Relaxed structures from a DFT study of these cases:
- a Ga vacancy with added H near the interface of amorphous SiO2 on amorphous InGaZnO4 (model 2)
- a Ga vacancy near the interface of amorphous SiO2 on amorphous InGaZnO4 (model 2)

They can include metastable forms and reference structures, such as a clean host or a free molecule. Learned potentials proposed many of the starting structures, and made any amorphous part.

A periodic cell (Ga19In20O150Si35Zn20, charge -1), relaxed in r2SCAN:
244
Lattice="11 0 0 0 11 0 0 0 26.7144" pbc="T T T"
In 10.997 9.037 0.041
In 8.435 5.81 0.118
O 3.522 9.056 0.134
Zn 9.038 1.159 0.244
O 7 1.48 0.176
Zn 10.733 3.517 0.615
O 7.233 3.993 0.602
O 6.735 6.938 0.75
O 6.803 9.509 0.923
Zn 5.912 0.207 1.01
O 9.762 10.541 1.001
Ga 2.553 10.517 1.096
Zn 2.672 7.551 1.216
O 9.736 7.797 1.264
Zn 2.373 2.538 1.722
O 3.978 6.241 1.668
O 4.241 0.036 1.805
O 9.541 2.409 1.786
O 1.453 9.165 1.791
O 1.039 4.056 2.006
O 9.11 5.325 2.099
O 1.651 0.84 2.16
In 8.502 9.218 2.273
Zn 10.584 0.722 2.443
Zn 10.717 6.568 2.356
In 7.896 3.423 2.619
In 5.742 6.651 2.586
O 3.567 3.324 2.939
O 1.512 6.83 2.913
In 2.855 5.235 3.167
O 6.592 1.976 3.378
O 7.486 7.641 3.46
Ga 4.56 10.276 3.486
O 8.906 10.829 3.529
Ga 1.641 8.58 3.616
O 6.764 5.073 3.657
O 3.54 8.767 3.736
In 0.067 3.602 3.786
Ga 8.507 5.978 3.839
O 6.344 10.163 3.841
Zn 4.808 2.391 4.043
O 0.152 1.624 4.22
Zn 1.927 0.831 4.298
O 9.151 4.059 4.387
O 4.452 6.273 4.383
O 10.089 6.755 4.385
O 3.878 0.622 4.542
Ga 7.349 0.651 4.464
O 0.874 10 4.554
O 1.547 4.65 5.042
Zn 10.047 0.104 5.131
Zn 6.891 8.652 5.165
Ga 5.711 5.178 5.357
Ga 3.717 7.698 5.457
O 1.795 7.776 5.531
O 4.555 3.66 5.59
O 8.616 1.375 5.658
Ga 2.754 3.63 6.123
In 0.23 6.319 6.104
O 6.634 6.779 6.145
O 5.008 8.981 6.072
O 8.325 9.58 6.095
O 2.309 1.83 6.209
O 6.191 0.957 6.304
In 9.035 3.282 6.431
O 7.029 4.263 6.406
Ga 1.039 9.473 6.381
In 4.356 0.028 6.583
O 10.947 10.979 6.893
O 9.528 5.324 6.984
O 3.998 6.533 6.956
Zn 6.166 2.716 7.227
O 2.6 10.02 7.152
Zn 7.926 0.439 7.347
Ga 0.874 1.485 7.348
Ga 7.767 5.851 7.305
O 10.891 3.013 7.416
O 10.882 8.347 7.428
Zn 5.471 7.714 7.567
Ga 9.066 8.872 7.589
O 2.717 4.099 7.888
O 1.016 6.083 8.128
O 8.064 2.315 8.166
Ga 2.912 5.981 8.322
O 8.307 7.393 8.355
O 4.331 0.609 8.675
Zn 0.221 4.393 8.759
O 8.415 10.147 8.793
O 5.362 3.143 8.918
O 1.704 1.293 9.048
Zn 3.32 2.608 8.969
O 7.223 5.297 9.045
Ga 0.687 7.803 9.177
O 2.576 7.859 9.186
In 2.741 10.274 9.196
O 5.395 8.309 9.32
Ga 8.702 2.764 9.835
Ga 5.686 4.741 9.801
O 4.059 5.68 9.799
Ga 8.796 6.205 9.835
O 0.655 9.705 9.99
O 9.543 4.455 10.097
Zn 9.832 10.589 10.087
O 10.047 1.528 10.19
O 10.394 7.168 10.286
In 5.444 1.507 10.358
In 7.039 8.94 10.441
Ga 0.796 2.027 10.511
O 1.103 3.841 10.483
Ga 4.042 7.831 10.579
O 3.719 2.569 10.93
O 7.415 2.31 11.095
O 3.357 9.652 11.127
O 6.229 10.778 11.065
O 7.925 7.057 11.226
O 8.781 9.7 11.543
In 3.377 4.525 11.649
O 5.672 4.752 11.692
Zn 10.901 4.747 11.807
O 3.017 6.747 11.78
In 1.476 10.066 11.939
O 5.455 8.086 11.978
O 1.143 1.162 12.091
In 9.708 7.874 12.372
In 7.595 0.384 12.463
Zn 6.86 3.457 12.655
In 6.667 6.458 12.81
O 10.807 6.234 12.945
O 2.669 7.538 12.965
O 1.955 4.317 13.077
O 0.187 9.144 13.331
O 6.193 1.839 13.401
In 4.226 9.099 13.401
O 10.203 3.478 13.512
O 7.979 4.797 13.491
In 1.039 2.511 13.671
O 9.03 0.663 13.812
O 8.175 7.646 13.886
O 2.428 10.224 13.885
Zn 1.44 6.055 13.958
O 5.596 10.495 14.091
O 5.366 6.313 14.348
Si 9.101 4.159 14.509
Si 1.048 9.742 14.615
Si 5.568 1.011 14.665
O 4.09 1.551 15.045
O 0.171 10.992 15.146
Si 9.532 0.004 15.173
O 8.218 3.112 15.393
Si 8.091 8.168 15.416
O 1.716 2.656 15.507
O 3.943 8.178 15.519
O 8.899 9.552 15.46
O 9.81 5.08 15.679
O 2.079 6.237 15.713
Si 5.285 7.195 15.662
O 6.518 8.235 15.829
O 1.352 8.762 15.835
O 6.532 1.205 15.974
Si 3.211 2.512 16.018
O 4.037 3.904 16.193
Si 2.491 7.664 16.223
Si 7.912 1.924 16.441
O 9.149 0.897 16.456
O 8.763 7.246 16.552
O 5.096 6.264 16.959
Si 9.403 5.865 17.054
Si 4.638 4.779 17.398
O 3.051 1.847 17.485
O 2.794 7.821 17.792
O 8.341 5.033 17.944
O 7.874 2.437 17.974
O 5.917 4.042 18.018
O 10.589 6.244 18.105
O 0.721 0.737 18.382
Si 7.414 3.865 18.551
O 3.592 4.91 18.622
Si 1.997 1.746 18.675
O 1.369 3.153 19.179
O 9.914 9.75 19.284
Si 2.662 7.972 19.374
Si 10.862 0.057 19.578
Si 10.891 6.565 19.671
O 1.157 7.559 19.788
O 3.095 9.46 19.809
O 2.916 1.124 19.862
Si 3.796 5.401 20.15
O 7.457 3.872 20.174
O 3.647 7 20.192
O 9.886 1.126 20.333
O 0.157 5.144 20.434
O 9.711 7.409 20.437
Si 1.253 3.949 20.585
Si 9.302 8.968 20.611
Si 2.582 10.748 20.624
O 5.249 5.126 20.733
O 0.979 10.629 20.694
O 2.662 4.633 21.008
O 7.7 9.034 20.958
Si 6.52 4.41 21.382
O 0.937 2.835 21.729
Si 9.374 0.584 21.778
O 9.813 9.973 21.844
O 7.752 0.533 21.871
O 3.207 10.874 22.086
Si 7.214 10.011 22.191
O 5.948 3.179 22.273
O 7.295 5.472 22.303
O 5.612 9.911 22.27
O 10.013 1.511 22.934
Si 0.443 2.257 23.145
Si 4.444 10.685 23.074
O 9.604 5.002 23.404
O 8.803 7.42 23.368
Si 8.247 5.895 23.537
O 5.07 1.072 23.614
Si 5.406 2.643 23.675
O 7.801 9.734 23.69
O 1.361 1.218 24.012
O 4.012 3.356 24.184
O 0.466 3.482 24.188
O 0.943 6.004 24.27
O 3.874 9.881 24.342
Si 8.855 8.695 24.368
Si 10.776 4.893 24.485
O 6.541 2.941 24.804
O 3.235 7.332 24.808
O 10.297 9.205 24.819
O 7.577 5.68 24.964
Si 2.062 6.365 25.382
Si 4.006 8.654 25.366
O 5.591 8.339 25.463
Si 1.208 1.271 25.638
Si 3.484 3.515 25.705
O 8.164 8.241 25.793
O 2.76 4.947 25.896
O 10.246 4.903 26.04
O 10.796 1.84 26.195
O 2.397 2.354 26.227
O 1.538 10.814 26.254
Si 6.391 2.952 26.419
O 1.307 7.146 26.58
Si 6.748 8.283 26.558
O 4.77 3.178 26.68

A periodic cell (Ga19In20O150Si35Zn20, charge -2, net moment 1 μB), relaxed in r2SCAN:
244
Lattice="11 0 0 0 11 0 0 0 26.7144" pbc="T T T"
In 8.402 5.873 0.128
In 0.014 9.043 0.074
O 3.491 9.062 0.148
Zn 9.036 1.152 0.222
O 7.019 1.506 0.154
Zn 10.707 3.537 0.649
O 7.227 4.027 0.554
O 6.703 7.021 0.758
O 6.836 9.617 0.943
O 9.767 10.543 1
Ga 2.565 10.54 1.104
Zn 2.671 7.568 1.262
O 9.727 7.781 1.267
Zn 6.08 0.404 1.412
O 3.948 6.221 1.678
O 4.252 0.035 1.799
O 9.517 2.394 1.77
Zn 2.358 2.548 1.756
O 1.443 9.187 1.812
O 1.004 4.052 2.067
O 9.071 5.321 2.102
O 1.625 0.853 2.15
In 8.501 9.21 2.28
Zn 10.692 6.535 2.37
Zn 10.555 0.727 2.457
In 7.879 3.413 2.574
In 5.715 6.624 2.581
O 3.615 3.342 2.893
O 1.482 6.822 2.923
O 6.558 1.859 3.182
In 2.835 5.221 3.204
O 7.474 7.603 3.45
Ga 4.522 10.216 3.456
O 6.731 5.017 3.629
Ga 1.611 8.57 3.645
O 8.918 10.801 3.553
O 3.517 8.705 3.681
O 6.334 10.166 3.722
In 0.059 3.608 3.877
Ga 8.473 5.933 3.861
Zn 4.791 2.351 4.033
O 0.132 1.615 4.228
Zn 1.886 0.811 4.285
O 9.101 4.013 4.396
O 4.443 6.239 4.388
O 10.068 6.683 4.407
O 3.823 0.594 4.458
Ga 7.321 0.64 4.456
O 0.89 9.993 4.607
O 1.572 4.614 5.09
Zn 6.849 8.646 5.085
Zn 10.067 0.103 5.187
Ga 5.7 5.116 5.337
Ga 3.705 7.68 5.452
O 1.789 7.759 5.532
O 4.53 3.627 5.582
O 8.598 1.316 5.667
O 5.016 8.973 5.947
O 6.121 1.032 6.082
In 0.209 6.304 6.13
O 6.679 6.698 6.072
O 8.229 9.564 6.085
O 2.385 1.795 6.248
Ga 2.772 3.615 6.242
O 6.984 4.178 6.407
In 4.264 0.098 6.49
In 8.998 3.193 6.466
Ga 1.082 9.464 6.466
O 0.018 10.975 6.929
O 9.497 5.235 7.048
O 4.005 6.577 6.974
O 2.679 9.915 7.234
Zn 7.707 0.356 7.32
Zn 6.039 2.687 7.302
Ga 7.722 5.752 7.307
Ga 0.977 1.451 7.449
O 10.912 2.96 7.358
Zn 5.591 7.68 7.442
O 10.801 8.299 7.354
Ga 8.987 8.812 7.549
O 2.792 4.206 7.969
O 0.986 6.043 8.089
O 7.918 2.227 8.155
Ga 2.939 6.081 8.391
O 8.254 7.325 8.356
O 4.87 0.188 8.464
Zn 0.146 4.365 8.705
O 8.29 10.062 8.756
O 5.225 3.03 9.022
O 7.131 5.218 9.027
O 1.823 1.472 9.088
Ga 0.591 7.763 9.135
O 5.413 8.372 9.136
In 3.643 9.53 9.107
O 2.462 7.758 9.242
Zn 2.958 3.152 9.575
Ga 8.572 2.585 9.829
Ga 8.736 6.043 9.806
Ga 5.608 4.633 9.875
O 4.127 5.778 9.888
O 9.955 1.385 9.979
O 0.413 9.492 9.951
Zn 9.755 10.464 10.007
O 9.4 4.269 10.148
O 10.403 6.885 10.235
In 5.037 1.206 10.275
In 7.036 8.758 10.324
Ga 0.65 1.909 10.436
O 0.997 3.73 10.439
O 3.474 10.695 10.861
O 6.076 10.532 11.148
O 7.428 2.023 11.213
O 3.82 2.612 11.224
O 7.997 6.979 11.201
Ga 3.875 6.942 11.411
O 8.733 9.567 11.499
In 1.589 10.025 11.584
Zn 10.812 4.63 11.709
O 5.984 4.674 11.706
O 0.822 0.991 11.986
O 5.502 7.862 11.972
O 2.907 8.385 11.988
In 9.889 7.745 12.255
In 7.615 0.167 12.354
Zn 7.234 3.355 12.587
O 3.224 5.684 12.552
In 4.446 9.721 12.606
In 4.209 3.906 12.81
In 6.854 6.372 12.836
O 0.004 6.072 12.87
O 0.286 9.112 13.123
O 8.245 4.741 13.449
O 10.389 3.366 13.594
O 2.26 3.617 13.643
O 5.74 2.663 13.694
O 2.422 10.515 13.663
O 5.735 0.002 13.759
O 8.842 0.705 13.835
In 0.913 1.944 13.78
Zn 1.675 5.719 13.785
O 8.393 7.53 13.836
Si 1.139 9.796 14.335
O 5.56 6.006 14.363
Si 9.31 4.135 14.533
Si 5.53 1.356 14.655
O 0.136 0.029 14.89
Si 9.487 10.973 15.099
O 4.022 1.47 15.228
O 3.98 8.058 15.271
Si 8.153 8.097 15.325
O 8.399 3.133 15.443
O 8.954 9.493 15.385
Si 5.303 7.122 15.478
O 1.634 2.604 15.582
O 2.025 6.267 15.553
O 6.544 8.194 15.553
O 1.466 8.87 15.593
O 9.938 5.118 15.695
O 6.577 1.347 15.902
Si 2.527 7.693 15.986
Si 3.156 2.539 16.085
O 3.991 3.938 16.145
O 9.162 0.824 16.431
Si 7.993 1.94 16.431
O 8.708 7.213 16.553
O 5.111 6.304 16.876
Si 9.447 5.875 17.05
Si 4.68 4.817 17.32
O 3.028 1.985 17.591
O 2.76 7.874 17.587
O 5.98 4.053 17.873
O 8.427 4.995 17.947
O 7.921 2.414 17.977
O 10.599 6.318 18.108
O 0.692 0.86 18.401
Si 7.439 3.859 18.51
O 3.671 4.909 18.581
Si 1.959 1.857 18.759
O 1.339 3.268 19.244
Si 2.682 8.056 19.164
O 9.851 9.861 19.273
Si 10.844 0.129 19.575
O 3.097 9.563 19.584
Si 10.926 6.675 19.656
O 1.202 7.657 19.685
O 2.856 1.207 19.947
O 3.694 7.107 19.985
O 7.399 3.881 20.134
Si 3.84 5.51 20.072
O 9.921 1.216 20.372
O 9.763 7.522 20.439
O 0.184 5.284 20.474
Si 1.277 4.091 20.636
Si 9.309 9.063 20.62
O 0.974 10.594 20.624
Si 2.574 10.739 20.554
O 5.285 5.275 20.704
O 2.702 4.789 20.972
O 7.717 9.105 20.991
Si 6.507 4.472 21.354
Si 9.395 0.666 21.81
O 0.98 2.99 21.796
O 7.772 0.603 21.906
O 9.837 10.059 21.851
O 3.202 10.714 22.016
O 5.873 3.271 22.241
Si 7.242 10.076 22.236
O 7.345 5.482 22.276
O 5.646 9.94 22.321
O 10.043 1.602 22.95
Si 4.416 10.688 23.054
Si 0.472 2.349 23.184
O 9.629 5.058 23.432
O 8.775 7.463 23.374
O 4.961 1.14 23.492
Si 8.253 5.926 23.54
Si 5.349 2.692 23.637
O 7.854 9.805 23.72
O 1.388 1.283 24.019
O 3.978 3.411 24.185
O 0.475 3.54 24.258
O 0.954 6.055 24.294
Si 8.863 8.72 24.399
O 3.854 9.933 24.353
Si 10.782 4.955 24.535
O 6.51 2.925 24.757
O 3.256 7.371 24.814
O 10.319 9.187 24.842
O 7.567 5.702 24.955
Si 2.083 6.41 25.401
Si 4.003 8.707 25.384
O 5.596 8.44 25.478
Si 1.219 1.307 25.654
Si 3.482 3.553 25.721
O 8.15 8.278 25.811
O 2.769 4.989 25.914
O 10.238 4.958 26.081
O 10.796 1.862 26.196
O 2.393 2.398 26.246
O 1.555 10.846 26.252
Si 6.398 2.959 26.382
O 1.32 7.179 26.597
Si 6.739 8.392 26.593
O 4.783 3.204 26.66

A periodic cell (Ga19In20O150Si35Zn20, charge -2, net moment 1 μB), relaxed in r2SCAN:
244
Lattice="11 0 0 0 11 0 0 0 26.7144" pbc="T T T"
In 0.005 9.045 0.045
In 8.417 5.911 0.147
O 3.47 9.061 0.112
Zn 9.026 1.153 0.214
O 7.015 1.535 0.158
Zn 10.7 3.54 0.638
O 7.207 4.06 0.583
O 6.693 7.048 0.75
O 6.827 9.638 0.925
O 9.76 10.538 0.982
Ga 2.56 10.529 1.089
Zn 2.674 7.559 1.239
O 9.714 7.766 1.231
Zn 6.073 0.418 1.398
Zn 2.349 2.539 1.741
O 3.963 6.219 1.67
O 4.252 0.014 1.788
O 9.52 2.389 1.763
O 1.433 9.18 1.796
O 1.009 4.044 2.046
O 1.629 0.838 2.138
O 9.091 5.317 2.1
In 8.492 9.208 2.256
Zn 10.561 0.719 2.44
Zn 10.701 6.542 2.352
In 7.89 3.412 2.572
In 5.73 6.617 2.578
O 3.604 3.321 2.891
O 1.498 6.812 2.886
O 6.57 1.848 3.172
In 2.848 5.214 3.187
O 7.495 7.592 3.443
Ga 4.545 10.19 3.441
O 8.938 10.783 3.54
O 6.753 5.013 3.624
Ga 1.614 8.558 3.623
O 3.523 8.687 3.656
O 6.361 10.149 3.695
In 0.072 3.604 3.859
Ga 8.507 5.93 3.863
Zn 4.802 2.327 4.001
O 0.155 1.611 4.208
Zn 1.908 0.799 4.27
Ga 7.34 0.628 4.439
O 9.118 4.013 4.385
O 4.458 6.217 4.393
O 10.106 6.684 4.391
O 3.849 0.567 4.451
O 0.914 9.986 4.601
O 1.599 4.599 5.065
Zn 6.887 8.641 5.076
Zn 10.097 0.101 5.163
Ga 5.738 5.091 5.32
Ga 3.709 7.676 5.425
O 1.789 7.736 5.492
O 8.63 1.327 5.625
O 4.569 3.591 5.556
O 5.036 8.967 5.894
O 6.158 0.961 6.085
In 0.25 6.299 6.135
O 6.69 6.685 6.072
O 8.286 9.532 6.081
O 2.396 1.745 6.228
Ga 2.794 3.562 6.18
O 7.017 4.171 6.409
In 4.281 0.05 6.479
In 9.037 3.205 6.459
Ga 1.091 9.449 6.454
O 0.039 10.966 6.918
O 9.525 5.282 6.984
O 3.977 6.637 6.984
O 2.71 9.79 7.234
Zn 7.81 0.326 7.28
Zn 6.085 2.639 7.261
O 10.97 3.005 7.318
Ga 7.747 5.759 7.314
Ga 0.975 1.459 7.444
Zn 5.601 7.681 7.409
O 10.869 8.28 7.392
Ga 9.052 8.777 7.546
O 2.839 4.144 7.9
O 7.945 2.177 8.098
O 1.087 6.079 8.135
Ga 3.006 5.98 8.38
O 8.264 7.336 8.383
O 4.766 0.212 8.478
O 8.394 10.051 8.746
Zn 0.158 4.379 8.759
O 5.309 2.963 9.001
O 7.154 5.234 9.022
O 1.835 1.422 9.075
O 5.453 8.446 9.064
In 3.632 9.53 9.121
Ga 0.688 7.728 9.215
Zn 3.027 3.039 9.471
O 2.615 7.638 9.583
O 10.022 1.366 9.832
Ga 8.639 2.567 9.751
O 4.212 5.682 9.8
Ga 8.801 5.979 9.826
O 9.463 4.228 9.865
Ga 5.677 4.567 9.851
O 0.596 9.463 9.999
Zn 9.916 10.434 9.958
O 10.397 6.93 10.217
In 7.14 8.698 10.213
In 5.138 1.156 10.284
Ga 0.671 1.918 10.435
O 1.157 3.715 10.403
O 3.525 10.548 10.966
O 3.879 2.543 11.146
O 6.195 10.482 11.104
O 7.525 2.02 11.189
O 8.019 6.924 11.214
Ga 3.77 6.989 11.195
O 8.853 9.522 11.442
O 5.998 4.639 11.703
O 5.449 7.799 11.778
In 1.613 10.03 11.766
O 0.649 0.918 11.934
Zn 1.068 4.713 12.066
In 7.763 0.146 12.246
O 3.067 5.649 12.279
In 9.905 7.692 12.261
O 2.877 8.322 12.386
Zn 7.266 3.324 12.6
In 4.611 9.61 12.572
In 4.169 3.906 12.696
O 0.271 6.236 12.809
In 6.835 6.338 12.825
O 2.156 3.339 13.121
O 0.265 9.078 13.321
Zn 1.961 6.831 13.548
O 5.696 2.68 13.633
O 8.204 4.693 13.564
O 5.635 0.02 13.708
In 0.868 1.796 13.822
O 10.273 3.128 13.764
O 8.386 7.502 13.835
O 2.129 10.812 13.81
O 8.584 0.555 13.993
O 5.383 6.251 14.256
Si 0.985 9.919 14.52
Si 5.425 1.374 14.588
Si 9.26 4.005 14.631
O 10.929 0.088 15.062
O 3.912 1.581 15.12
Si 9.301 10.9 15.252
O 1.666 2.944 15.369
O 2.137 6.586 15.407
Si 8.167 8.009 15.355
O 4.04 8.365 15.41
Si 5.27 7.286 15.474
O 6.576 8.26 15.546
O 9.043 9.346 15.531
O 8.279 3.102 15.588
O 9.953 5.007 15.747
O 1.497 9.125 15.81
O 6.377 1.36 15.907
Si 3.114 2.686 15.992
O 4.049 4.014 16.142
Si 2.584 7.938 16.085
Si 7.781 1.894 16.511
O 8.877 0.708 16.575
O 8.58 7.018 16.555
O 5.079 6.41 16.83
Si 9.458 5.774 17.085
Si 4.689 4.928 17.315
O 2.867 2.064 17.454
O 2.785 7.913 17.688
O 6.018 4.264 17.913
O 7.671 2.346 18.062
O 8.57 4.842 18.065
O 10.598 6.362 18.095
O 0.618 0.886 18.366
Si 7.415 3.851 18.576
O 3.658 4.995 18.564
Si 1.883 1.896 18.682
O 1.268 3.292 19.213
Si 2.663 8.087 19.264
O 9.85 9.87 19.272
Si 10.805 0.165 19.569
Si 10.897 6.696 19.656
O 1.165 7.691 19.728
O 3.088 9.584 19.695
O 2.848 1.245 19.816
Si 3.809 5.518 20.089
O 3.653 7.117 20.085
O 7.367 3.872 20.196
O 9.859 1.236 20.356
O 9.718 7.532 20.428
O 0.153 5.303 20.473
Si 1.229 4.093 20.618
Si 9.28 9.077 20.61
O 0.958 10.704 20.632
Si 2.561 10.839 20.553
O 5.242 5.256 20.733
O 2.667 4.761 20.95
O 7.685 9.128 20.97
Si 6.461 4.462 21.397
Si 9.356 0.681 21.8
O 0.941 2.982 21.771
O 9.81 10.076 21.838
O 7.735 0.62 21.902
O 3.207 10.933 22.008
Si 7.202 10.093 22.216
O 5.833 3.244 22.264
O 7.282 5.478 22.328
O 5.603 9.971 22.287
O 10.013 1.606 22.944
Si 4.398 10.728 23.055
Si 0.445 2.348 23.17
O 9.6 5.067 23.432
O 8.744 7.471 23.363
O 5.003 1.117 23.609
Si 8.226 5.936 23.558
Si 5.344 2.688 23.679
O 7.816 9.81 23.697
O 1.363 1.285 24.008
O 3.959 3.399 24.197
O 0.453 3.543 24.238
O 0.94 6.052 24.279
O 3.791 9.891 24.283
Si 8.836 8.736 24.378
Si 10.763 4.956 24.524
O 6.506 2.983 24.779
O 3.258 7.342 24.803
O 10.296 9.2 24.814
O 7.566 5.728 24.988
Si 3.982 8.699 25.35
Si 2.068 6.4 25.389
O 5.58 8.469 25.455
Si 1.2 1.303 25.642
Si 3.463 3.548 25.731
O 8.133 8.309 25.797
O 2.741 4.98 25.919
O 10.232 4.96 26.075
O 10.781 1.863 26.184
O 2.379 2.387 26.244
O 1.537 10.842 26.239
Si 6.388 2.993 26.403
O 1.311 7.184 26.578
Si 6.72 8.413 26.575
O 4.766 3.211 26.674

A periodic cell (Ga19In20O150Si35Zn20, charge -3), relaxed in r2SCAN:
244
Lattice="11 0 0 0 11 0 0 0 26.7144" pbc="T T T"
In 8.389 5.9 0.143
In 0.007 9.054 0.074
O 3.463 9.091 0.101
Zn 9.021 1.163 0.232
O 7.008 1.525 0.172
O 7.207 4.049 0.573
Zn 10.686 3.551 0.658
O 6.676 7.051 0.745
O 6.828 9.644 0.947
O 9.76 10.553 1.007
Ga 2.557 10.554 1.096
Zn 2.668 7.588 1.249
O 9.709 7.792 1.257
Zn 6.087 0.432 1.46
O 3.932 6.238 1.677
O 4.247 0.035 1.791
O 9.498 2.405 1.776
Zn 2.338 2.56 1.765
O 1.445 9.194 1.805
O 0.983 4.054 2.071
O 9.054 5.337 2.107
O 1.619 0.858 2.151
In 8.489 9.227 2.285
Zn 10.672 6.549 2.373
Zn 10.545 0.738 2.466
In 7.867 3.426 2.591
In 5.701 6.634 2.579
O 3.617 3.364 2.864
O 1.466 6.832 2.909
O 6.546 1.869 3.202
In 2.818 5.233 3.213
O 7.458 7.617 3.437
Ga 4.514 10.226 3.452
O 6.714 5.028 3.631
Ga 1.61 8.572 3.644
O 8.906 10.822 3.561
O 3.514 8.716 3.679
O 6.327 10.187 3.719
In 0.049 3.615 3.893
Ga 8.451 5.945 3.874
Zn 4.768 2.375 4.032
O 0.128 1.618 4.225
Zn 1.879 0.814 4.296
O 9.09 4.033 4.402
O 4.428 6.254 4.384
O 10.043 6.721 4.391
O 3.821 0.608 4.454
Ga 7.309 0.653 4.494
O 0.884 9.997 4.6
O 1.56 4.618 5.071
Zn 6.848 8.656 5.08
Zn 10.056 0.121 5.201
Ga 5.674 5.127 5.349
Ga 3.703 7.689 5.461
O 1.788 7.754 5.517
O 4.494 3.649 5.561
O 8.601 1.354 5.682
O 5.017 8.982 5.945
O 6.673 6.711 6.043
O 6.129 1.015 6.123
In 0.153 6.342 6.125
O 8.231 9.585 6.062
O 2.397 1.792 6.26
Ga 2.761 3.628 6.266
O 6.951 4.181 6.417
In 4.244 0.089 6.485
In 9.005 3.231 6.505
Ga 1.077 9.466 6.46
O 0.029 10.987 6.927
O 9.442 5.272 7.018
O 4.049 6.57 6.973
O 2.673 9.876 7.232
O 10.957 2.961 7.313
Ga 7.668 5.763 7.319
O 10.775 8.325 7.328
Zn 7.735 0.404 7.35
Zn 6.067 2.681 7.362
Zn 5.616 7.706 7.447
Ga 1.003 1.437 7.47
Ga 8.968 8.83 7.538
O 2.66 4.241 7.974
O 0.973 6.125 8.046
O 7.944 2.27 8.181
O 8.193 7.364 8.34
Ga 2.937 6.11 8.352
O 4.7 0.27 8.476
Zn 0.652 4.269 8.543
O 8.31 10.098 8.745
O 5.195 3.088 9.001
O 7.021 5.296 9.038
O 1.853 1.501 9.123
Ga 0.577 7.796 9.125
O 2.454 7.764 9.22
O 5.4 8.362 9.153
In 3.647 9.524 9.163
O 10.056 1.437 9.845
Ga 8.695 6.03 9.804
In 3.951 1.624 9.88
Ga 8.579 2.554 9.886
O 0.436 9.524 9.947
Ga 5.559 4.592 9.956
O 3.976 5.711 9.998
Zn 9.778 10.526 10.013
O 10.337 6.936 10.17
In 7.078 8.775 10.295
O 9.146 4.276 10.384
Ga 0.687 1.989 10.457
O 0.83 3.853 10.504
O 3.38 10.795 10.857
Zn 2.606 4.403 10.959
O 7.967 7.007 11.188
O 6.065 10.323 11.241
O 7.636 1.947 11.335
O 3.704 2.937 11.441
Ga 3.866 6.953 11.542
O 8.805 9.597 11.479
In 1.543 10.08 11.63
O 5.98 4.643 11.773
Zn 10.421 4.537 11.863
O 2.949 8.469 11.922
O 0.826 1.099 12.021
O 5.452 7.722 12.116
In 9.871 7.781 12.188
In 7.54 0.12 12.394
O 3.014 5.592 12.503
Zn 7.244 3.272 12.609
In 4.492 9.785 12.566
O 10.972 6.085 12.775
In 6.891 6.312 12.839
O 0.326 9.02 13.111
In 4.357 4.028 13.275
O 8.255 4.672 13.513
O 10.47 3.417 13.65
O 2.353 10.52 13.682
O 5.849 2.617 13.828
Zn 1.498 5.801 13.836
O 8.438 7.439 13.821
O 5.72 10.971 13.842
O 8.771 0.664 13.887
In 1.015 1.931 13.886
O 2.648 3.32 14.174
O 5.444 5.805 14.287
Si 1.103 9.746 14.359
Si 9.319 4.076 14.608
Si 5.513 1.313 14.766
O 0.035 10.867 14.909
Si 9.415 10.902 15.129
O 3.924 7.867 15.233
O 4.018 1.43 15.313
Si 8.105 8.009 15.29
Si 5.248 6.943 15.429
O 6.482 8.007 15.39
O 8.794 9.445 15.387
O 8.456 3.047 15.511
O 1.915 6.195 15.601
O 1.47 8.802 15.595
O 9.921 5.099 15.747
O 1.39 2.141 15.84
Si 2.972 2.631 15.834
O 6.579 1.281 16.008
Si 2.49 7.609 16.008
O 3.999 3.989 16.072
O 9.141 0.719 16.497
Si 8.004 1.861 16.5
O 8.63 7.168 16.561
O 5.196 6.195 16.862
Si 9.395 5.854 17.088
Si 4.672 4.723 17.32
O 3.061 2.284 17.508
O 2.786 7.813 17.592
O 5.947 3.948 17.936
O 7.956 2.374 18.038
O 8.376 4.971 17.977
O 10.543 6.329 18.136
O 0.719 0.893 18.346
Si 7.42 3.806 18.546
Si 1.989 1.939 18.605
O 3.669 4.943 18.573
O 1.294 3.276 19.24
Si 2.691 8.054 19.165
O 9.904 9.896 19.262
Si 10.888 0.189 19.532
O 3.101 9.568 19.551
Si 10.923 6.686 19.67
O 1.204 7.662 19.667
O 2.907 1.236 19.777
O 3.695 7.118 20.013
Si 3.841 5.516 20.065
O 7.401 3.857 20.174
O 9.942 1.252 20.344
O 0.187 5.302 20.494
O 9.784 7.558 20.459
Si 2.614 10.814 20.459
Si 1.278 4.093 20.619
Si 9.35 9.108 20.604
O 1.015 10.675 20.6
O 5.284 5.272 20.707
O 2.703 4.793 20.962
O 7.752 9.148 20.965
Si 6.493 4.464 21.369
Si 9.419 0.702 21.778
O 1.003 3.01 21.806
O 9.869 10.099 21.84
O 7.794 0.637 21.883
O 3.267 10.834 21.92
Si 7.267 10.11 22.209
O 5.851 3.269 22.26
O 7.322 5.478 22.3
O 5.672 9.967 22.293
O 10.046 1.634 22.934
Si 4.426 10.709 23.007
Si 0.477 2.369 23.18
O 9.613 5.071 23.445
O 8.751 7.475 23.377
O 4.984 1.127 23.542
Si 8.236 5.937 23.552
Si 5.343 2.689 23.659
O 7.872 9.835 23.698
O 1.378 1.297 24.024
O 3.964 3.401 24.198
O 0.465 3.551 24.267
O 0.945 6.063 24.295
O 3.812 9.898 24.254
Si 8.854 8.738 24.392
Si 10.771 4.965 24.542
O 6.502 2.948 24.775
O 3.263 7.359 24.809
O 10.316 9.184 24.84
O 7.556 5.723 24.972
Si 3.986 8.724 25.344
Si 2.078 6.414 25.399
O 5.584 8.497 25.465
Si 1.198 1.322 25.656
Si 3.467 3.554 25.732
O 8.131 8.318 25.805
O 2.756 4.992 25.917
O 10.225 4.974 26.089
O 10.776 1.876 26.199
O 2.375 2.406 26.255
O 1.53 10.861 26.252
Si 6.385 2.977 26.4
O 1.317 7.192 26.589
Si 6.721 8.427 26.587
O 4.768 3.211 26.671
